Relaxed crystal structures

RbCoCl3 (P63/mmc), relaxed in r2SCAN+U+rVV10:
{"group": "P6_3/mmc", "cell": {"a": 6.943, "c": 5.931}, "sites": [["Rb", "2d", "1/3", "2/3", 0.75], ["Co", "2a", 0, 0, 0], ["Cl", "6h", 0.1619, 0.3238, 0.25]]}

CoCl2 (R-3m), relaxed in r2SCAN+U+rVV10:
{"group": "R-3m", "cell": {"a": 3.555, "c": 17.177}, "sites": [["Co", "3a", 0, 0, 0], ["Cl", "6c", 0, 0, 0.2559]]}

CoWCl5 (Cmme), relaxed in r2SCAN+U+rVV10:
{"group": "Cmme", "cell": {"a": 19.291, "b": 6.134, "c": 6.159}, "sites": [["W", "4c", 0, 0, 0], ["Co", "4b", 0.25, 0, 0.5], ["Cl", "4g", 0, 0.25, 0.3127], ["Cl", "8n", 0.0858, 0.25, 0.8368], ["Cl", "8n", 0.191, 0.25, 0.2959]]}

MgCoWCl7 (P2/c), relaxed in r2SCAN+U+rVV10:
{"group": "P2/c", "cell": {"a": 11.931, "b": 7.115, "c": 6.206, "beta": 90.58}, "sites": [["W", "2a", 0, 0, 0], ["Co", "2f", 0.5, 0.3759, 0.25], ["Mg", "2f", 0.5, 0.8735, 0.25], ["Cl", "2e", 0, 0.2708, 0.25], ["Cl", "4g", 0.1381, 0.8613, 0.2527], ["Cl", "4g", 0.3857, 0.8716, 0.5837], ["Cl", "4g", 0.3866, 0.3787, 0.5777]]}

MgCoWCl7 (C2/m), relaxed in r2SCAN+U+rVV10:
{"group": "C2/m", "cell": {"a": 6.233, "b": 25.046, "c": 6.154, "beta": 109.06}, "sites": [["Mg", "4g", 0, 0.1393, 0], ["Co", "4g", 0, 0.2844, 0], ["W", "4g", 0, 0.4308, 0], ["Cl", "4i", 0.7359, 0, 0.2475], ["Cl", "8j", 0.7368, 0.143, 0.236], ["Cl", "8j", 0.7425, 0.285, 0.228], ["Cl", "8j", 0.7531, 0.4265, 0.2386]]}
